Relaxed structures: P63mc BeO(11-20) on P42/mnm TiO2(100)

2 cells of BeO(11-20) on 3 of TiO2(100), with [1-100] along [010]; the film is strained by +1.6% and −1.5% in the plane and +0.2% along its normal. The learned potential PET-MAD placed the film on the substrate, for up to three pairs of terminations. DFT then relaxed up to 6 Å on each side of the interface, with the rest of the substrate held and the rest of the film rigid, and the same atoms of each slab alone.

The strained slab of P63mc BeO(11-20) alone (48 Be and 48 O atoms), relaxed in r2SCAN+rVV10:
96
Lattice="0 4.5875 0 -8.8722 0 0 0 0 28" pbc="T T F"
O -7.389 1.955 6.626
O -2.953 1.956 6.626
O -5.171 3.441 6.627
O -0.735 3.441 6.626
Be -4.461 2.096 6.799
Be -0.025 2.095 6.8
Be -6.679 3.301 6.8
Be -2.243 3.301 6.8
Be -6.803 1.156 7.888
O -5.132 1.177 7.924
Be -2.368 1.156 7.888
O -0.696 1.177 7.924
O -7.35 4.22 7.924
Be -4.585 4.241 7.888
O -2.914 4.22 7.924
Be -0.149 4.241 7.888
O -7.347 1.924 9.287
Be -4.579 1.935 9.301
O -2.911 1.924 9.288
Be -0.143 1.935 9.301
Be -6.797 3.462 9.301
O -5.129 3.474 9.288
Be -2.361 3.462 9.301
O -0.693 3.474 9.287
Be -6.799 1.171 10.628
O -5.131 1.174 10.632
Be -2.362 1.171 10.628
O -0.695 1.174 10.632
O -7.35 4.223 10.632
Be -4.58 4.226 10.628
O -2.913 4.223 10.632
Be -0.145 4.226 10.628
O -7.349 1.928 11.975
Be -4.578 1.933 11.976
O -2.913 1.928 11.975
Be -0.142 1.933 11.976
Be -6.796 3.465 11.975
O -5.131 3.469 11.975
Be -2.36 3.465 11.975
O -0.695 3.469 11.975
Be -6.796 1.171 13.323
O -5.131 1.175 13.323
Be -2.36 1.171 13.323
O -0.695 1.175 13.323
O -7.349 4.222 13.323
Be -4.578 4.226 13.323
O -2.913 4.222 13.323
Be -0.142 4.226 13.323
O -7.349 1.928 14.67
Be -4.578 1.933 14.671
O -2.913 1.928 14.67
Be -0.142 1.933 14.671
Be -6.796 3.465 14.671
O -5.131 3.469 14.671
Be -2.36 3.465 14.671
O -0.695 3.469 14.671
Be -6.796 1.171 16.018
O -5.131 1.175 16.018
Be -2.36 1.171 16.018
O -0.695 1.175 16.018
O -7.349 4.222 16.018
Be -4.578 4.226 16.018
O -2.913 4.222 16.018
Be -0.142 4.226 16.018
O -7.349 1.928 17.365
Be -4.578 1.933 17.366
O -2.913 1.928 17.365
Be -0.142 1.933 17.366
Be -6.796 3.465 17.366
O -5.131 3.469 17.366
Be -2.36 3.465 17.366
O -0.695 3.469 17.366
Be -6.795 1.166 18.689
O -5.13 1.179 18.704
Be -2.359 1.166 18.689
O -0.694 1.179 18.704
O -7.347 4.217 18.705
Be -4.575 4.231 18.689
O -2.911 4.217 18.705
Be -0.139 4.231 18.689
O -7.353 1.925 20.064
Be -4.585 1.946 20.094
O -2.917 1.925 20.064
Be -0.149 1.946 20.094
Be -6.801 3.448 20.095
Be -2.365 3.448 20.095
O -5.132 3.47 20.064
O -0.696 3.47 20.064
Be -6.681 1.005 21.184
Be -2.245 1.005 21.184
Be -4.462 4.391 21.181
Be -0.026 4.391 21.181
O -5.173 1.15 21.363
O -0.737 1.15 21.363
O -7.39 4.246 21.361
O -2.954 4.246 21.361
